Relaxed surfaces of AlZr6N4 (Cmcm)

Miller indices refer to the conventional cell with roughly a = 3.3 Å, b = 11.1 Å, c = 17.4 Å. A slab's termination, or an adsorbate's site, needn't be the most stable one. Unless it was free, the lattice is the bulk crystal's, which may come from another functional.

A (130) slab (10 Al, 40 N and 60 Zr atoms), relaxed in r2SCAN:
110
Lattice="7.4276 0 0 0 17.3175 0 0 0 27.3701" pbc="T T F"
Al 1.181 4.329 7.333
Zr 6.549 2.455 7.864
Zr 3.969 4.329 7.861
Zr 6.549 6.204 7.864
N 4.42 2.079 8.111
N 4.42 6.58 8.111
Zr 2.298 1.448 8.522
Zr 2.298 7.211 8.522
N 0.01 0.662 8.588
N 0.01 7.997 8.588
Zr 5.211 0.03 8.982
Zr 5.211 8.629 8.982
N 2.953 9.265 9.027
N 2.953 16.711 9.027
Zr 0.64 9.94 9.347
Zr 0.64 16.036 9.347
N 5.938 10.753 9.362
N 5.938 15.223 9.362
Zr 3.775 11.171 9.643
Al 1.643 12.988 9.611
Zr 3.775 14.805 9.643
Zr 6.343 12.988 9.72
Al 6.584 4.329 9.903
Zr 1.87 4.329 10.156
Zr 4.445 2.616 10.371
Zr 4.445 6.043 10.371
N 2.251 2.053 10.593
N 2.251 6.606 10.593
Zr 0.014 1.51 10.849
Zr 0.014 7.148 10.849
N 5.234 0.64 11.081
N 5.234 8.019 11.081
Zr 2.971 0.002 11.289
Zr 2.971 8.657 11.289
N 0.718 9.29 11.422
N 0.718 16.686 11.422
Zr 5.911 10.115 11.69
Zr 5.911 15.861 11.69
N 3.7 10.725 11.827
N 3.7 15.251 11.827
Zr 1.537 11.307 12.124
Zr 4.12 12.988 12.15
Zr 1.537 14.669 12.124
Al 6.791 12.988 12.429
Al 4.321 4.329 12.547
Zr 7.025 4.329 12.638
Zr 2.182 2.596 12.761
Zr 2.182 6.062 12.761
N 0.016 2.067 13.067
N 0.016 6.592 13.067
Zr 5.239 1.463 13.306
Zr 5.239 7.196 13.306
N 3.013 0.641 13.501
N 3.013 8.018 13.501
Zr 0.761 0 13.685
Zr 0.761 8.659 13.685
N 5.937 9.3 13.869
N 5.937 16.677 13.869
Zr 3.711 10.121 14.064
Zr 3.711 15.855 14.064
N 1.506 10.725 14.303
N 1.506 15.251 14.303
Zr 6.768 11.255 14.609
Zr 6.768 14.721 14.609
Zr 1.925 12.988 14.732
Al 4.629 12.988 14.823
Al 2.159 4.329 14.941
Zr 7.413 2.649 15.246
Zr 4.83 4.329 15.22
Zr 7.413 6.01 15.246
N 5.249 2.067 15.544
N 5.249 6.592 15.544
Zr 3.039 1.456 15.68
Zr 3.039 7.202 15.68
N 0.804 0.631 15.948
N 0.804 8.027 15.948
Zr 5.979 -0.002 16.081
Zr 5.979 8.66 16.081
N 3.716 9.298 16.289
N 3.716 16.678 16.289
Zr 1.509 10.169 16.521
Zr 1.509 15.807 16.521
N 6.699 10.712 16.777
N 6.699 15.264 16.777
Zr 4.505 11.274 16.999
Zr 4.505 14.702 16.999
Zr 7.08 12.988 17.214
Al 2.366 12.988 17.467
Zr 2.607 4.329 17.65
Zr 5.174 2.512 17.727
Zr 5.174 6.146 17.727
Al 7.307 4.329 17.759
Zr 0.883 1.281 18.023
N 3.012 2.095 18.008
N 3.012 6.564 18.008
Zr 0.883 7.377 18.023
N 5.997 0.606 18.343
N 5.997 8.053 18.343
Zr 3.739 8.688 18.388
Zr 3.739 17.288 18.388
N 1.512 9.32 18.783
Zr 6.651 10.107 18.848
Zr 6.651 15.869 18.848
N 1.512 16.656 18.783
N 4.53 10.738 19.259
N 4.53 15.238 19.259
Zr 2.401 11.114 19.506
Zr 4.98 12.988 19.509
Zr 2.401 14.863 19.506
Al 0.342 12.988 20.037

A (130) slab (10 Al, 40 N and 60 Zr atoms), relaxed in r2SCAN with the first 40 atoms held:
110
Lattice="7.4276 0 0 0 17.3175 0 0 0 27.1487" pbc="T T F"
N 0.736 9.296 11.429
N 0.736 16.681 11.429
Zr 5.928 10.09 11.645
Zr 5.928 15.887 11.645
N 3.738 10.705 11.903
N 3.738 15.271 11.903
Zr 1.559 11.226 12.171
Zr 1.559 14.751 12.171
Zr 4.134 12.988 12.26
Al 4.317 4.329 12.426
Al 6.855 12.988 12.482
Zr 7.038 4.329 12.647
Zr 2.186 2.567 12.737
Zr 2.186 6.092 12.737
N 0.006 2.047 13.004
N 0.006 6.612 13.004
Zr 5.244 1.431 13.262
Zr 5.244 7.228 13.262
N 3.008 0.637 13.479
N 3.008 8.022 13.479
Zr 0.761 0 13.685
Zr 0.761 8.659 13.685
N 5.942 9.296 13.891
N 5.942 16.681 13.891
Zr 3.706 10.09 14.108
Zr 3.706 15.887 14.108
N 1.516 10.705 14.366
N 1.516 15.271 14.366
Zr 6.764 11.226 14.633
Zr 6.764 14.751 14.633
Zr 1.912 12.988 14.723
Al 2.095 4.329 14.889
Al 4.633 12.988 14.944
Zr 4.816 4.329 15.11
Zr 7.391 2.567 15.199
Zr 7.391 6.092 15.199
N 5.212 2.047 15.467
N 5.212 6.612 15.467
Zr 3.022 1.431 15.725
Zr 3.022 7.228 15.725
Al 1.181 4.329 7.33
Al 1.857 12.988 7.698
Zr 6.564 2.426 7.843
Zr 3.978 4.329 7.808
Zr 6.564 6.233 7.843
N 4.427 2.071 8.067
N 4.427 6.588 8.067
N 0.027 0.624 8.548
Zr 2.31 1.424 8.492
Zr 2.31 7.235 8.492
N 0.027 8.035 8.548
Zr 5.216 8.669 8.944
Zr 5.216 17.308 8.944
N 2.989 9.269 9.029
N 2.989 16.707 9.029
Zr 0.679 10.005 9.297
Zr 0.679 15.971 9.297
N 5.931 10.754 9.395
N 5.931 15.223 9.395
Zr 3.738 11.236 9.626
Zr 3.738 14.74 9.626
Zr 6.368 12.988 9.671
Al 6.612 4.329 9.878
Zr 1.901 4.329 10.142
Al 1.6 12.988 10.119
Zr 4.466 2.6 10.312
Zr 4.466 6.058 10.312
N 2.266 2.041 10.556
N 2.266 6.618 10.556
Zr 0.035 1.496 10.81
Zr 0.035 7.163 10.81
N 5.235 0.618 11.039
N 5.235 8.041 11.039
Zr 2.986 8.668 11.266
Zr 2.986 17.309 11.266
N 0.795 0.626 15.95
N 0.795 8.033 15.95
Zr 5.959 0.004 16.095
Zr 5.959 8.655 16.095
N 3.708 9.297 16.312
N 3.708 16.679 16.312
Zr 1.503 10.15 16.561
Zr 1.503 15.827 16.561
N 6.711 10.709 16.817
N 6.711 15.268 16.817
Zr 4.532 11.25 17.049
Zr 4.532 14.727 17.049
Al 2.415 12.988 17.424
Zr 7.123 12.988 17.387
Zr 2.587 4.329 17.622
Zr 5.15 2.532 17.668
Al 7.297 4.329 17.681
Zr 5.15 6.126 17.668
Zr 0.862 1.298 18.031
N 2.994 2.109 18.009
N 2.994 6.549 18.009
Zr 0.862 7.361 18.031
N 5.968 0.641 18.355
N 5.968 8.018 18.355
Zr 3.696 8.686 18.427
Zr 3.696 17.29 18.427
N 1.473 9.338 18.828
N 1.473 16.639 18.828
Zr 6.63 10.011 18.851
Zr 6.63 15.965 18.851
N 4.475 10.716 19.297
N 4.475 15.261 19.297
Zr 2.367 11.194 19.491
Zr 2.367 14.782 19.491
Zr 4.996 12.988 19.554

A (001) slab (2 Al, 8 N and 12 Zr atoms), relaxed in r2SCAN with the first 9 atoms held:
22
Lattice="3.3172 0 0 1.6586 5.5147 0 0 0 30.5549" pbc="T T F"
N 3.317 1.017 12.113
Zr 3.317 5.092 12.634
Zr 3.317 1.549 14.396
Al 1.659 3.718 14.396
Zr 3.317 5.092 16.159
N 3.317 1.017 16.679
Zr 1.659 2.469 17.295
N 3.317 3.985 18.089
Zr 0 0 18.726
Zr 1.659 0.401 7.549
N 1.659 4.499 7.99
Zr 3.317 3.1 8.702
N 1.659 1.493 9.373
Zr 1.659 5.507 10.087
N 3.317 3.959 10.719
Zr 1.659 2.449 11.462
N 1.659 1.532 19.372
Zr 3.317 3.04 20.11
N 1.659 4.501 20.743
Zr 1.659 0.457 21.324
Zr 1.659 3.903 22.864
Al 3.317 1.639 23.286
